Relaxed point defects in CsCuP2S6 (I4/mcm)

Each is one defect in a periodic cell, named by the atoms that it adds and removes. Nearby atoms may have rearranged, and its site needn't be the most stable one. Unless it was free, the lattice is the bulk crystal's, which may come from another functional.

Cu in place of one P atom (Cs6Cu7P11S36, charge -2), loosely relaxed in r2SCAN:
60
Lattice="4.0999 4.0999 8.573 -8.1999 8.1999 0 -12.2998 -4.0999 8.573" pbc="T T T"
S -7.057 5.278 2.527
S -5.355 1.14 2.731
S -11.143 7.076 2.712
S -1.401 3.141 2.909
Cs -8.202 8.464 4.08
Cu -8.222 4.117 4.2
Cs -4.157 4.181 4.348
Cu -4.106 0.032 4.391
Cu -0.057 4.104 4.351
Cs -8.399 0.015 4.527
S -11.373 1.384 5.823
S -7.076 2.963 5.9
S -9.384 5.316 5.877
S -5.33 7.141 5.928
S -5.263 -1.156 6.055
S -2.961 1.229 6.052
S 1.202 2.952 6.216
S -1.191 5.236 6.177
P -8.257 4.127 7.022
P -12.267 0.018 7.109
P -16.348 4.021 7.077
P -4.101 8.213 7.076
P -4.101 0.031 7.161
P 0.016 4.113 7.285
S -10.847 -0.697 8.357
S -13.685 0.74 8.36
S -9.332 3.003 8.465
S -15.214 5.105 8.513
S -7.154 5.227 8.452
S -3.061 7.073 8.546
S -5.182 9.347 8.525
S -5.236 1.076 8.621
S -17.424 2.945 8.562
S -11.158 7.153 8.593
S -1.096 3.006 8.733
S 1.054 5.267 8.752
P -8.22 4.096 9.921
Cu -12.293 -0.036 10.04
P -16.321 4.062 9.999
P -4.132 8.215 9.981
P -12.304 8.187 10.058
P -0.034 4.135 10.17
S -7.01 2.962 11.014
S -9.386 5.256 11.042
S -15.175 2.904 11.141
S -17.467 5.285 11.072
S -5.321 7.066 11.099
S -3.017 1.211 11.195
S -13.392 6.935 11.154
S -10.915 0.83 11.52
Cs -12.084 3.814 12.845
Cu -16.364 4.097 12.795
Cu -8.176 4.115 12.754
Cs -8.28 8.238 12.796
Cs -8.093 -0.09 12.899
Cu -12.318 8.154 12.866
S -9.043 2.763 14.404
S -15.145 5.174 14.529
S -11.123 6.959 14.491
S -5.248 1.087 14.571

Cu in place of one P atom (Cs6Cu7P11S36, charge -3, atomic moments summing to 0.8 μB), loosely relaxed in r2SCAN:
60
Lattice="4.0999 4.0999 8.573 -8.1999 8.1999 0 -12.2998 -4.0999 8.573" pbc="T T T"
S -5.381 1.1 2.613
S -7.068 5.252 2.606
S -11.148 7.076 2.68
S -1.409 2.812 2.901
Cs -4.116 4.118 4.22
Cs -8.184 8.359 4.217
Cu -4.171 0.044 4.324
Cu -8.276 4.089 4.264
Cs -8.428 -0.033 4.624
S -11.323 1.39 5.907
S -9.466 5.22 5.94
S -5.274 -1.145 6.034
S -2.992 1.235 5.969
S -7.118 2.926 5.963
S -0.983 5.072 5.969
S -5.252 7.107 5.962
S 1.452 2.786 6.278
P -4.121 0.069 7.13
P -16.323 4.012 7.087
P -8.334 4.041 7.106
P -4.095 8.26 7.103
P -12.302 0.055 7.198
P 0.198 4 7.179
S -10.927 -0.813 8.411
S -13.695 0.899 8.358
S -15.211 5.127 8.521
S -7.239 5.172 8.508
S -2.983 7.141 8.535
S -5.261 1.148 8.589
S -17.302 2.849 8.583
S -9.42 2.908 8.587
S -1.016 2.98 8.626
S -11.173 7.215 8.594
S -5.198 9.32 8.602
S 1.122 5.252 8.681
P -16.264 4.03 10.015
P -8.299 4.048 9.995
P -4.098 8.185 10.02
P -12.335 8.262 10.035
Cu -12.31 -0.117 10.093
P 0.003 4.128 10.08
S -7.035 2.982 11.098
S -17.478 5.192 11.08
S -9.426 5.262 11.102
S -13.436 7.026 11.14
S -5.25 6.976 11.112
S -3.041 1.276 11.183
S -15.063 2.95 11.18
S -10.977 1.267 11.301
Cu -12.552 0.316 12.501
Cs -8.262 0.011 12.742
Cu -16.31 4.091 12.826
Cu -8.189 4.2 12.829
Cs -8.244 8.209 12.751
Cu -12.31 8.201 12.86
Cs -12.072 3.969 13.053
S -9.071 2.819 14.452
S -11.044 7.053 14.461
S -5.32 1 14.617
S -15.224 5.313 14.552

Cu in place of one P atom (Cs6Cu7P11S36, charge -1, atomic moments summing to 0.7 μB), loosely relaxed in r2SCAN:
60
Lattice="4.0999 4.0999 8.573 -8.1999 8.1999 0 -12.2998 -4.0999 8.573" pbc="T T T"
S -7.049 5.275 2.53
S -5.354 1.183 2.745
S -11.169 7.073 2.733
S -1.282 3.265 2.888
Cs -8.196 8.392 4.104
Cu -8.248 4.149 4.208
Cu -4.137 0.053 4.403
Cs -4.153 4.173 4.356
Cs -8.355 0.011 4.462
Cu -0.038 4.041 4.509
S -11.334 1.359 5.779
S -7.078 2.989 5.891
S -9.389 5.352 5.878
S -5.314 7.122 5.937
S -5.27 -1.153 6.066
S -2.957 1.224 6.061
S -1.175 5.258 6.203
S 1.151 2.918 6.264
P -12.272 0.01 6.997
P -8.246 4.165 7.003
P -16.329 4.008 7.116
P -4.098 8.201 7.091
P -4.101 0.025 7.17
P -0.017 4.107 7.343
S -10.9 -0.74 8.304
S -13.664 0.747 8.292
S -9.331 3.04 8.437
S -7.143 5.264 8.438
S -15.192 5.092 8.545
S -5.182 9.33 8.536
S -5.224 1.083 8.628
S -17.421 2.923 8.578
S -3.064 7.062 8.56
S -11.153 7.15 8.598
S -1.153 3.028 8.769
S 1.051 5.24 8.779
Cu -12.304 -0.01 9.908
P -8.221 4.134 9.887
P -16.316 4.039 10.014
P -4.129 8.208 9.997
P -12.292 8.193 10.059
P -0.06 4.136 10.21
S -7.028 2.983 10.983
S -9.402 5.282 11.004
S -17.466 5.261 11.085
S -5.325 7.07 11.113
S -2.999 1.21 11.201
S -15.175 2.882 11.162
S -13.381 6.948 11.168
S -11.023 0.674 11.506
Cu -8.191 4.154 12.687
Cs -12.122 3.862 12.811
Cu -16.349 4.101 12.817
Cs -8.28 8.244 12.811
Cs -8.068 -0.098 12.869
Cu -12.267 8.127 12.881
S -9.083 2.776 14.329
S -11.111 6.937 14.529
S -5.2 1.083 14.585
S -15.149 5.183 14.551

P in place of one Cu atom (Cs6Cu5P13S36, charge +2), loosely relaxed in r2SCAN:
60
Lattice="4.0999 4.0999 8.573 -8.1999 8.1999 0 -12.2998 -4.0999 8.573" pbc="T T T"
S -5.09 1.245 2.517
S -1.055 2.479 2.526
S -11.112 6.973 2.496
S -7.126 5.256 2.66
P -0.707 4.096 4.076
Cs -8.092 0.049 4.223
Cu -3.931 0.075 4.226
Cu -8.266 4.041 4.344
Cu -4.068 8.173 4.349
Cs -12.307 4.129 4.364
Cs -4.312 4.153 4.374
Cs -8.142 7.919 4.523
S 0.506 3.19 5.577
S -2.777 1.308 5.895
S -5.102 -0.995 5.954
S -11.108 1.076 6.032
S -7.093 2.864 6.021
S -9.445 5.146 6.082
S -5.212 7.013 6.058
S -1.421 5.74 6.284
P -12.241 -0.207 6.992
P -3.939 0.169 7.075
P -8.21 4.037 7.18
P -16.414 4.177 7.165
P -0.355 4.352 7.152
P -4.066 8.178 7.201
S 1.183 4.978 8.389
S -11.077 -1.299 8.543
S -13.471 0.738 8.528
S -4.998 1.301 8.523
S -1.26 3.083 8.537
S -11.015 7.299 8.525
S -17.509 3.033 8.584
S -7.059 5.176 8.552
S -15.351 5.264 8.644
S -5.201 9.309 8.578
S -9.246 2.955 8.691
S -3.039 7.094 8.707
P -12.34 -0.352 9.844
P 0.031 4.056 9.991
P -12.116 8.388 9.972
P -16.426 4.1 10.062
P -8.097 4.095 10.054
P -4.184 8.205 10.095
S -13.288 7.219 11.088
S -2.769 1.31 11.161
S -15.244 2.942 11.188
S -6.901 2.943 11.16
S -17.614 5.197 11.244
S -9.243 5.271 11.193
S -5.377 7.057 11.199
S -11.514 0.881 11.309
Cs -8.02 -0.115 12.747
Cu -8.118 4.07 12.842
Cs -12.259 4.323 12.793
Cu -12.197 8.343 12.853
S -9.261 2.719 14.445
S -5.255 1.244 14.579
S -15.182 5.207 14.626
S -11.129 7.158 14.586
